Relaxed structures from a DFT study of the etch step (*Ge)2(*GeCl)SiCl + HCl(g) → (*Ge)2SiCl2 + *GeHCl (HCl breaking the Si-Ge dimer bond) on Si0.5Ge0.5(100)-(2×1), with one Cl on each dimer atom

They can include metastable forms, forms that only their symmetry keeps from distorting, and reference structures, such as a clean host or a free molecule. Many lattices were held, and may come from another functional. Learned potentials proposed many of the starting structures, and made any amorphous part.

A slab (9 Cl, 28 Ge, 17 H and 28 Si atoms), relaxed in r2SCAN+rVV10 with the first 32 atoms held:
82
Lattice="11.0667 0 0 0 11.0667 0 0 0 27.5" pbc="T T F"
H 3.596 0.844 6.008
H 9.13 0.837 6.005
H 4.705 1.918 6.013
H 10.255 1.961 6.027
H 0.814 3.578 6.035
H 6.37 3.603 6.013
H 1.926 4.693 6.019
H 7.489 4.716 6.039
H 9.122 6.337 6.039
H 3.593 6.367 6
H 4.722 7.495 6.027
H 10.248 7.492 6.04
H 0.82 9.111 6.042
H 6.348 9.117 6.04
H 1.931 10.231 6.012
H 7.464 10.232 6.009
Ge 2.767 0 6.954
Ge 8.3 0 6.954
Si 0 2.767 6.954
Ge 5.533 2.767 6.954
Ge 2.767 5.533 6.954
Si 8.3 5.533 6.954
Si 0 8.3 6.954
Si 5.533 8.3 6.954
Si 1.383 1.383 8.337
Ge 6.917 1.383 8.337
Si 4.15 4.15 8.337
Ge 9.683 4.15 8.337
Si 1.383 6.917 8.337
Si 6.917 6.917 8.337
Ge 4.15 9.683 8.337
Ge 9.683 9.683 8.337
Si 2.723 2.806 9.666
Si 0.051 5.512 9.699
Ge 5.537 5.533 9.722
Ge 2.752 8.283 9.74
Si 8.256 8.3 9.681
Si 5.546 11.048 9.713
Ge 0.002 0.045 9.76
Ge 8.331 2.744 9.785
Ge 4.11 1.383 10.99
Ge 9.659 6.896 10.988
Si 1.364 4.121 11.122
Si 6.936 4.163 11.07
Si 1.401 9.705 11.066
Si 9.715 1.401 11.223
Ge 4.158 6.92 11.216
Ge 6.904 9.663 11.161
Ge 5.533 2.773 12.377
Si 8.28 5.538 12.381
Ge 11.05 8.324 12.369
Si 2.768 11.054 12.384
Si 0.037 2.761 12.57
Ge 2.725 5.485 12.597
Si 5.534 8.307 12.637
Ge 8.335 11.063 12.621
Si 1.431 1.29 13.832
Si 6.963 6.841 13.848
Ge 6.829 1.414 13.94
Ge 4.216 4.098 13.948
Ge 9.656 4.223 13.874
Ge 1.294 6.964 13.923
Si 9.774 9.634 13.903
Si 4.105 9.769 13.854
Si 5.009 0.44 15.143
Ge 3.263 2.179 15.125
Ge 7.76 3.324 15.146
Si 6.038 5.098 15.137
Ge 8.813 7.774 15.07
Ge 2.253 8.875 15.102
Si 0.482 10.604 15.091
Si 10.55 6.036 15.158
Cl 11.055 0.046 17.009
Cl 5.558 5.637 17.049
Cl 10.989 5.581 17.099
Cl 8.233 8.318 17.101
Cl 2.756 8.382 17.147
Cl 5.486 10.996 17.063
Cl 2.697 2.685 17.154
Cl 8.27 2.844 17.195
H 10.086 8.329 18.731
Cl 10.875 8.4 19.742

A slab (9 Cl, 28 Ge, 17 H and 28 Si atoms), relaxed in r2SCAN+rVV10 with the first 32 atoms held:
82
Lattice="11.0667 0 0 0 11.0667 0 0 0 27.5" pbc="T T F"
H 3.596 0.844 6.008
H 9.13 0.837 6.005
H 4.705 1.918 6.013
H 10.255 1.961 6.027
H 0.814 3.578 6.035
H 6.37 3.603 6.013
H 1.926 4.693 6.019
H 7.489 4.716 6.039
H 9.122 6.337 6.039
H 3.593 6.367 6
H 4.722 7.495 6.027
H 10.248 7.492 6.04
H 0.82 9.111 6.042
H 6.348 9.117 6.04
H 1.931 10.231 6.012
H 7.464 10.232 6.009
Ge 2.767 0 6.954
Ge 8.3 0 6.954
Si 0 2.767 6.954
Ge 5.533 2.767 6.954
Ge 2.767 5.533 6.954
Si 8.3 5.533 6.954
Si 0 8.3 6.954
Si 5.533 8.3 6.954
Si 1.383 1.383 8.337
Ge 6.917 1.383 8.337
Si 4.15 4.15 8.337
Ge 9.683 4.15 8.337
Si 1.383 6.917 8.337
Si 6.917 6.917 8.337
Ge 4.15 9.683 8.337
Ge 9.683 9.683 8.337
Si 2.722 2.806 9.666
Si 0.051 5.513 9.699
Ge 5.537 5.532 9.722
Ge 2.754 8.281 9.74
Si 8.256 8.299 9.682
Si 5.545 11.049 9.713
Ge 0.003 0.043 9.761
Ge 8.332 2.743 9.785
Ge 4.108 1.383 10.991
Ge 9.66 6.897 10.99
Si 1.364 4.121 11.122
Si 6.937 4.163 11.07
Si 1.402 9.703 11.067
Si 9.716 1.4 11.222
Ge 4.159 6.919 11.217
Ge 6.903 9.663 11.16
Ge 5.534 2.773 12.377
Si 8.279 5.539 12.381
Ge 11.054 8.321 12.372
Si 2.767 11.053 12.386
Si 0.037 2.761 12.57
Ge 2.724 5.485 12.599
Si 5.534 8.307 12.637
Ge 8.335 11.062 12.619
Si 1.43 1.291 13.834
Si 6.962 6.843 13.848
Ge 6.828 1.412 13.939
Ge 4.216 4.096 13.948
Ge 9.653 4.221 13.872
Ge 1.295 6.96 13.929
Si 9.774 9.634 13.901
Si 4.103 9.767 13.855
Si 5.01 0.438 15.143
Ge 3.265 2.177 15.127
Ge 7.756 3.324 15.146
Si 6.036 5.1 15.137
Ge 8.813 7.777 15.07
Ge 2.249 8.876 15.104
Si 0.48 10.604 15.092
Si 10.545 6.034 15.157
Cl 11.05 0.038 17.012
Cl 5.554 5.646 17.047
Cl 10.976 5.572 17.098
Cl 8.248 8.312 17.107
Cl 5.496 10.986 17.058
Cl 2.694 2.686 17.154
Cl 8.266 2.842 17.194
Cl 2.743 8.392 17.154
H 10.088 8.217 18.733
Cl 10.843 8.265 19.771

A slab (9 Cl, 28 Ge, 17 H and 28 Si atoms), relaxed in r2SCAN+rVV10 with the first 32 atoms held:
82
Lattice="11.0667 0 0 0 11.0667 0 0 0 27.5" pbc="T T F"
H 3.596 0.844 6.008
H 9.13 0.837 6.006
H 4.704 1.918 6.013
H 10.255 1.961 6.027
H 0.814 3.578 6.035
H 6.37 3.603 6.013
H 1.926 4.693 6.019
H 7.489 4.716 6.039
H 9.122 6.337 6.039
H 3.593 6.368 6
H 4.722 7.494 6.027
H 10.248 7.492 6.04
H 0.82 9.111 6.042
H 6.348 9.117 6.04
H 1.931 10.231 6.012
H 7.464 10.232 6.009
Ge 2.767 0 6.954
Ge 8.3 0 6.954
Si 0 2.767 6.954
Ge 5.533 2.767 6.954
Ge 2.767 5.533 6.954
Si 8.3 5.533 6.954
Si 0 8.3 6.954
Si 5.533 8.3 6.954
Si 1.383 1.383 8.337
Ge 6.917 1.383 8.337
Si 4.15 4.15 8.337
Ge 9.683 4.15 8.337
Si 1.383 6.917 8.337
Si 6.917 6.917 8.337
Ge 4.15 9.683 8.337
Ge 9.683 9.683 8.337
Si 2.718 2.81 9.672
Si 0.053 5.511 9.708
Ge 5.546 5.521 9.718
Ge 2.742 8.277 9.735
Si 8.257 8.298 9.681
Si 5.542 11.051 9.71
Ge 0.012 0.034 9.758
Ge 8.334 2.756 9.78
Ge 4.106 1.383 10.991
Ge 9.658 6.897 10.998
Si 1.364 4.125 11.144
Si 6.954 4.174 11.088
Si 1.39 9.681 11.086
Ge 6.9 9.663 11.15
Si 9.751 1.433 11.189
Ge 4.129 6.882 11.183
Ge 5.532 2.783 12.372
Si 8.29 5.561 12.418
Ge 11.033 8.301 12.415
Si 2.759 11.047 12.381
Ge 8.359 0.047 12.539
Si 0.046 2.767 12.601
Ge 2.72 5.478 12.638
Si 5.481 8.28 12.565
Si 6.862 6.841 13.805
Si 4.094 9.725 13.809
Si 1.47 1.293 13.864
Ge 6.869 1.417 13.884
Ge 9.65 4.233 13.914
Si 9.772 9.735 13.852
Ge 4.208 4.05 13.987
Ge 1.28 6.963 13.985
H 9.615 6.973 15.006
Ge 8.513 8.082 14.977
Si 5.121 0.332 15.053
Ge 3.396 2.033 15.147
Si 6.021 5.085 15.149
Ge 2.25 8.888 15.122
Si 0.485 10.626 15.104
Ge 7.749 3.316 15.151
Si 11.017 5.549 15.398
Cl 1.339 4.146 16.013
Cl 5.642 10.848 16.944
Cl 11.026 0.083 17.009
Cl 8.052 8.533 17.022
Cl 5.56 5.645 17.059
Cl 8.267 2.825 17.197
Cl 2.769 8.407 17.17
Cl 3.186 2.127 17.316
Cl 10.374 6.121 17.259
